Relaxed surfaces of LaIr2 (Fd-3m)

Miller indices refer to the conventional cell with roughly a = 7.7 Å. A slab's termination, or an adsorbate's site, needn't be the most stable one. Unless it was free, the lattice is the bulk crystal's, which may come from another functional.

A (111) slab (24 Ir and 12 La atoms), relaxed in r2SCAN:
36
Lattice="5.446 0 0 0 9.4327 0 0 0 28.9799" pbc="T T F"
Ir 4.084 2.302 7.988
La 1.361 3.578 8.25
La 4.084 8.748 8.479
Ir 4.084 3.999 9.949
Ir 0.006 1.547 10.118
Ir 2.717 1.547 10.118
Ir 0.038 6.309 10.068
Ir 2.685 6.309 10.068
Ir 1.361 8.632 10.098
La 1.361 3.952 11.658
La 4.084 8.659 11.813
Ir 4.084 5.539 12.218
Ir 1.361 0.767 12.301
La 4.084 2.386 12.823
La 1.361 7.078 12.838
Ir 0.012 4.719 14.43
Ir 2.711 4.719 14.43
Ir 1.361 2.358 14.49
Ir 4.084 7.075 14.49
Ir 0.012 9.43 14.55
Ir 2.711 9.43 14.55
La 1.361 7.071 16.142
La 4.084 2.33 16.157
Ir 1.361 3.95 16.679
Ir 4.084 8.61 16.762
La 4.084 5.49 17.167
La 1.361 0.765 17.322
Ir 0.006 3.169 18.862
Ir 2.717 3.169 18.862
Ir 1.361 5.517 18.882
Ir 0.038 7.84 18.912
Ir 2.685 7.84 18.912
Ir 4.084 0.717 19.031
La 4.084 5.401 20.501
La 1.361 1.138 20.73
Ir 4.084 2.414 20.992

A (111) slab (12 Ir and 6 La atoms), relaxed in r2SCAN with the first 8 atoms held:
18
Lattice="5.446 0 0 -2.723 4.7164 0 0 0 28.4241" pbc="T T F"
La -1.361 3.93 11.711
Ir 4.084 0.786 12.267
La 1.361 2.358 12.822
Ir 0 0 14.49
Ir 2.723 0 14.49
Ir -1.361 2.358 14.49
La 1.361 2.358 16.157
Ir -1.361 3.93 16.713
Ir 1.361 2.358 8.001
La -1.361 3.93 8.24
Ir -0.019 1.561 10.044
Ir 2.742 1.561 10.044
Ir 1.361 3.953 10.044
La 4.084 0.786 17.161
Ir 1.361 0.808 18.886
Ir 0.019 3.133 18.886
Ir 2.704 3.133 18.886
La 4.084 0.786 20.364

A (100) slab (32 Ir and 16 La atoms), relaxed in r2SCAN:
48
Lattice="5.446 0 0 0 10.892 0 0 0 31.0436" pbc="T T F"
Ir 1.387 6.807 8.089
Ir 4.059 6.807 8.089
La 2.723 4.233 8.557
La 2.723 9.382 8.557
Ir 0 5.367 9.786
Ir 0 8.248 9.786
Ir 0 0.09 9.858
Ir 0 2.633 9.858
La 2.723 1.361 10.71
La 2.723 6.807 10.785
Ir 1.409 4.07 11.612
Ir 4.037 4.07 11.612
Ir 1.409 9.545 11.612
Ir 4.037 9.545 11.612
La 0 6.807 12.636
La 0 1.361 12.67
Ir 2.723 0.01 13.602
Ir 2.723 2.713 13.602
Ir 2.723 5.422 13.605
Ir 2.723 8.193 13.605
La 0 4.078 14.557
La 0 9.537 14.557
Ir 1.352 6.807 15.492
Ir 4.094 6.807 15.492
Ir 1.371 1.361 15.551
Ir 4.075 1.361 15.551
La 2.723 4.091 16.487
La 2.723 9.524 16.487
Ir 0 2.747 17.439
Ir 0 5.456 17.442
Ir 0 8.159 17.442
Ir 0 10.868 17.439
La 2.723 1.361 18.408
La 2.723 6.807 18.374
Ir 1.314 4.099 19.432
Ir 4.132 4.099 19.432
Ir 1.314 9.516 19.432
Ir 4.132 9.516 19.432
La 0 1.361 20.259
La 0 6.807 20.334
Ir 2.723 5.536 21.185
Ir 2.723 8.079 21.185
Ir 2.723 2.802 21.258
Ir 2.723 10.813 21.258
La 0 3.936 22.486
La 0 9.679 22.486
Ir 1.336 1.361 22.954
Ir 4.11 1.361 22.954

A (311) slab (40 Ir and 20 La atoms), relaxed in r2SCAN:
60
Lattice="9.4327 0 0 3.1442 10.4283 0 0 0 27.2509" pbc="T T F"
Ir 5.515 5.405 8.183
La 4.8 2.596 8.328
La 8.514 1.648 8.636
La 10.367 6.647 8.576
La 6.743 7.995 8.894
Ir 2.214 2.076 9.142
Ir 7.705 4.708 9.136
Ir 3.084 4.792 9.134
Ir 9.407 10.174 9.113
Ir 3.881 7.32 9.158
Ir 4.605 10.071 9.152
Ir 10.134 4.009 10.042
Ir 11.722 9.251 10.106
La 4.023 0.294 10.958
La 5.522 5.323 11.048
Ir 8.626 5.988 11.18
Ir 9.444 8.456 11.186
Ir 7.868 3.247 11.33
Ir 3.158 3.295 11.319
Ir 4.706 8.543 11.328
Ir 7.144 0.726 11.381
La 2.369 6.396 11.649
La 0.812 1.181 11.677
Ir 7.045 7.823 12.306
Ir 5.497 2.573 12.447
La 10.192 4.035 13.311
La 11.802 9.263 13.362
Ir 9.411 7.134 13.549
Ir 3.123 1.893 13.642
Ir 3.93 4.503 13.625
Ir 4.738 7.113 13.608
Ir 5.502 9.717 13.625
Ir 7.882 1.872 13.702
La 7.101 4.971 13.94
La 8.636 10.172 13.888
Ir 2.364 6.433 14.804
Ir 0.816 1.183 14.945
La 5.492 2.61 15.602
La 7.048 7.825 15.574
Ir 3.155 0.463 15.923
Ir 4.702 5.711 15.931
Ir 9.425 5.759 15.921
Ir 10.15 8.28 15.87
Ir 7.85 0.55 16.065
Ir 8.668 3.019 16.071
La 2.339 3.684 16.203
La 3.838 8.713 16.293
Ir 8.715 10.183 17.145
Ir 7.159 4.997 17.209
Ir 3.98 1.686 18.093
Ir 4.777 4.214 18.117
Ir 9.589 4.299 18.114
Ir 5.646 6.93 18.109
Ir 11.031 9.261 18.138
Ir 6.4 9.363 18.099
La 1.117 1.012 18.357
La 8.78 7.358 18.615
La 6.926 2.36 18.675
La 3.06 6.41 18.923
Ir 2.346 3.602 19.068

A (331) slab (48 Ir and 24 La atoms), relaxed in r2SCAN:
72
Lattice="5.446 0 0 0 23.7385 0 0 0 26.2415" pbc="T T F"
Ir 4.084 2.897 8.083
La 4.084 7.782 8.22
La 1.361 19.849 8.186
La 1.361 2.338 8.836
Ir 4.084 10.967 8.824
Ir 1.361 22.87 8.828
Ir 0 5.095 8.924
Ir 2.723 5.095 8.924
Ir 0.012 17.033 8.946
Ir 2.711 17.033 8.946
La 1.361 11.548 9.233
La 4.084 14.156 9.212
La 4.084 0.092 9.376
Ir 1.361 7.159 9.716
Ir 4.084 19.096 9.673
Ir 1.361 15.313 10.363
Ir 0.012 21.222 10.506
Ir 2.711 21.222 10.506
Ir 4.084 3.476 10.587
Ir 2.749 9.265 10.556
Ir 5.42 9.265 10.556
Ir 4.084 11.549 11.318
La 1.361 18.477 11.293
Ir 1.361 23.458 11.339
La 4.084 6.505 11.369
La 1.361 4.619 11.632
La 4.084 16.548 11.622
Ir 0.006 13.703 12.01
Ir 2.717 13.703 12.01
Ir 0.021 1.854 12.098
Ir 2.702 1.854 12.098
Ir 1.361 7.76 12.316
Ir 4.084 19.697 12.271
La 1.361 10.956 12.765
La 4.084 22.818 12.788
Ir 1.361 15.935 13.009
Ir 4.084 4.056 13.233
La 4.084 9.035 13.477
La 1.361 20.911 13.454
Ir 4.084 12.231 13.925
Ir 1.361 0.293 13.971
Ir 2.744 18.136 14.144
Ir 5.425 18.136 14.144
Ir 2.729 6.288 14.231
Ir 5.44 6.288 14.231
La 1.361 3.442 14.619
La 4.084 15.371 14.609
La 4.084 1.513 14.949
Ir 1.361 8.441 14.923
La 1.361 13.485 14.872
Ir 4.084 20.271 14.903
Ir 0.026 10.725 15.686
Ir 2.697 10.725 15.686
Ir 1.361 16.515 15.655
Ir 2.735 22.507 15.735
Ir 5.434 22.507 15.735
Ir 4.084 4.678 15.878
Ir 4.084 12.831 16.525
Ir 1.361 0.894 16.569
La 1.361 19.899 16.865
La 1.361 5.835 17.029
La 4.084 8.443 17.009
Ir 2.735 2.957 17.296
Ir 5.434 2.957 17.296
Ir 0 14.895 17.318
Ir 2.723 14.895 17.318
Ir 1.361 9.024 17.417
La 4.084 17.653 17.405
Ir 4.084 20.859 17.414
La 1.361 12.208 18.021
La 4.084 0.141 18.056
Ir 1.361 17.093 18.158

A (211) slab (28 Ir and 14 La atoms), relaxed in r2SCAN with the first 14 atoms held:
42
Lattice="5.446 0 0 0 13.3399 0 0 0 26.6448" pbc="T T F"
Ir 0 11.117 11.75
Ir 2.723 11.117 11.75
La 4.084 0.556 12.536
Ir 1.361 2.223 12.536
La 4.084 3.891 12.536
Ir 4.084 8.893 12.536
Ir 0 6.67 13.322
Ir 2.723 6.67 13.322
Ir 1.361 4.447 14.108
La 1.361 9.449 14.108
Ir 4.084 11.117 14.108
La 1.361 12.784 14.108
Ir 0 2.223 14.895
Ir 2.723 2.223 14.895
La 1.361 4.026 7.981
Ir 1.361 8.837 8.213
Ir 0.031 6.549 8.736
Ir 2.692 6.549 8.736
La 4.084 9.249 9.02
La 4.084 12.966 9.308
Ir 4.084 4.363 9.438
Ir 1.361 11.012 9.505
Ir 0.002 2.233 10.218
Ir 2.721 2.233 10.218
Ir 1.361 13.33 10.787
Ir 4.084 6.657 10.983
La 1.361 8.362 11.038
La 1.361 5.044 11.07
Ir 1.361 6.658 15.638
La 4.084 4.999 15.66
La 4.084 8.346 15.654
Ir 4.084 0.046 15.785
Ir 2.733 11.136 16.4
Ir 5.436 11.136 16.4
Ir 4.084 2.298 17.148
Ir 1.361 8.893 17.211
La 1.361 4.084 17.484
La 1.361 0.283 17.556
Ir 2.811 6.784 17.856
Ir 5.358 6.784 17.856
Ir 1.361 11.063 18.715
La 4.084 9.868 18.796

A (111) slab (16 Ir and 8 La atoms), relaxed in r2SCAN:
24
Lattice="5.446 0 0 0 9.4327 0 0 0 24.5333" pbc="T T F"
Ir 4.084 2.265 8.018
La 1.361 3.583 8.289
La 4.084 8.774 8.457
Ir 4.084 3.989 9.969
Ir 0.024 6.309 10.019
Ir 2.699 6.309 10.019
Ir 1.361 8.63 10.111
Ir 0.002 1.541 10.158
Ir 2.721 1.541 10.158
La 1.361 3.931 11.679
La 4.084 8.647 11.771
Ir 4.084 5.552 12.191
Ir 1.361 0.736 12.342
La 1.361 7.075 12.763
La 4.084 2.358 12.855
Ir 2.725 4.747 14.375
Ir 5.444 4.747 14.375
Ir 4.084 7.091 14.422
Ir 2.747 9.412 14.515
Ir 5.422 9.412 14.515
Ir 1.361 2.3 14.564
La 1.361 6.948 16.076
La 4.084 2.705 16.245
Ir 1.361 4.023 16.515

A (111) slab with H2O added as an adsorbate (2 H, 32 Ir, 16 La and 1 O atoms), relaxed in r2SCAN with the first 26 atoms held:
51
Lattice="5.446 9.4327 0 -5.446 9.4327 0 0 0 24.5333" pbc="T T F"
Ir -1.361 11.698 6.768
Ir 4.084 11.698 6.768
La 1.361 3.583 7.039
La 1.361 13.016 7.039
La -1.361 8.774 7.207
La 4.084 8.774 7.207
Ir -1.361 3.989 8.719
Ir -1.361 13.422 8.719
Ir -2.747 6.309 8.769
Ir 0.024 6.309 8.769
Ir 2.699 6.309 8.769
Ir 0.024 15.742 8.769
Ir 0.002 1.541 8.908
Ir -4.084 8.63 8.861
Ir 1.361 8.63 8.861
Ir -2.725 10.974 8.908
Ir 0.002 10.974 8.908
Ir 2.721 10.974 8.908
La 1.361 3.931 10.429
La 1.361 13.363 10.429
La -1.361 8.647 10.521
La 4.084 8.647 10.521
Ir -1.361 5.552 10.941
Ir -1.361 14.985 10.941
Ir -4.084 10.169 11.092
Ir 1.361 10.169 11.092
La -4.081 7.07 11.518
La 1.354 7.069 11.51
La -1.365 2.367 11.608
La -1.36 11.79 11.609
Ir -2.735 4.76 13.121
Ir 2.717 4.754 13.112
Ir -0.013 14.187 13.127
Ir -0.021 4.738 13.151
Ir -1.359 7.094 13.179
Ir 4.081 7.098 13.172
Ir -2.704 9.414 13.273
Ir -0.024 9.411 13.257
Ir 2.742 9.42 13.263
Ir 5.422 9.405 13.256
Ir 1.347 11.743 13.306
Ir -4.085 11.752 13.279
La 1.378 6.947 14.823
La 1.364 16.366 14.851
La -1.419 2.616 15.021
La -1.378 12.173 15.017
Ir 1.419 4.006 15.265
Ir 1.356 13.47 15.267
H -4.975 10.087 15.563
O 0.251 1.059 16.445
H 0.916 1.786 16.494

A (111) slab with NH3 added as an adsorbate (3 H, 32 Ir, 16 La and 1 N atoms), relaxed in r2SCAN with the first 26 atoms held:
52
Lattice="5.446 9.4327 0 -5.446 9.4327 0 0 0 24.5333" pbc="T T F"
Ir -1.361 11.698 6.768
Ir 4.084 11.698 6.768
La 1.361 3.583 7.039
La 1.361 13.016 7.039
La -1.361 8.774 7.207
La 4.084 8.774 7.207
Ir -1.361 3.989 8.719
Ir -1.361 13.422 8.719
Ir -2.747 6.309 8.769
Ir 0.024 6.309 8.769
Ir 2.699 6.309 8.769
Ir 0.024 15.742 8.769
Ir 0.002 1.541 8.908
Ir -4.084 8.63 8.861
Ir 1.361 8.63 8.861
Ir -2.725 10.974 8.908
Ir 0.002 10.974 8.908
Ir 2.721 10.974 8.908
La 1.361 3.931 10.429
La 1.361 13.363 10.429
La -1.361 8.647 10.521
La 4.084 8.647 10.521
Ir -1.361 5.552 10.941
Ir -1.361 14.985 10.941
Ir -4.084 10.169 11.092
Ir 1.361 10.169 11.092
La 1.361 7.077 11.51
La 1.361 16.504 11.522
La -1.36 11.791 11.615
La 4.083 11.791 11.616
Ir -2.725 4.75 13.116
Ir 0.003 4.752 13.122
Ir 2.719 4.751 13.121
Ir 0.002 14.184 13.118
Ir -1.358 7.086 13.179
Ir 4.08 7.086 13.179
Ir -2.685 9.423 13.254
Ir -0.03 9.421 13.259
Ir 2.752 9.421 13.26
Ir 5.408 9.422 13.254
Ir -4.085 11.721 13.337
Ir 1.362 11.726 13.327
La 1.363 6.949 14.821
La 1.362 16.471 14.857
La -1.383 2.801 15.019
La -1.341 12.232 15.017
Ir 1.362 4.003 15.273
Ir 1.363 13.456 15.264
H -4.094 9.736 16.051
N -4.093 9.008 16.776
H -4.91 9.168 17.355
H -3.282 9.177 17.362

A (111) slab with NH3 added as an adsorbate (3 H, 32 Ir, 16 La and 1 N atoms), relaxed in r2SCAN with the first 26 atoms held:
52
Lattice="5.446 9.4327 0 -5.446 9.4327 0 0 0 24.5333" pbc="T T F"
Ir -1.361 11.698 6.768
Ir 4.084 11.698 6.768
La 1.361 3.583 7.039
La 1.361 13.016 7.039
La -1.361 8.774 7.207
La 4.084 8.774 7.207
Ir -1.361 3.989 8.719
Ir -1.361 13.422 8.719
Ir -2.747 6.309 8.769
Ir 0.024 6.309 8.769
Ir 2.699 6.309 8.769
Ir 0.024 15.742 8.769
Ir 0.002 1.541 8.908
Ir -4.084 8.63 8.861
Ir 1.361 8.63 8.861
Ir -2.725 10.974 8.908
Ir 0.002 10.974 8.908
Ir 2.721 10.974 8.908
La 1.361 3.931 10.429
La 1.361 13.363 10.429
La -1.361 8.647 10.521
La 4.084 8.647 10.521
Ir -1.361 5.552 10.941
Ir -1.361 14.985 10.941
Ir -4.084 10.169 11.092
Ir 1.361 10.169 11.092
La 1.37 7.072 11.524
La 1.353 16.505 11.524
La -1.361 11.792 11.585
La 4.085 11.783 11.623
Ir -2.718 4.747 13.113
Ir -0.006 4.748 13.114
Ir 2.73 4.731 13.13
Ir -0.007 14.163 13.131
Ir -1.362 7.092 13.167
Ir 4.085 7.08 13.184
Ir -2.705 9.403 13.265
Ir -0.019 9.403 13.264
Ir 2.747 9.404 13.263
Ir 5.421 9.405 13.262
Ir -4.096 11.734 13.308
Ir 1.372 11.732 13.309
La 1.348 6.904 14.854
La -1.363 11.95 14.924
La 1.374 16.337 14.853
La -1.363 2.789 15.048
Ir 1.31 4.073 15.264
Ir 1.413 13.503 15.264
N -1.378 12.647 17.542
H -0.552 13.246 17.579
H -2.203 13.25 17.562
H -1.388 12.075 18.379
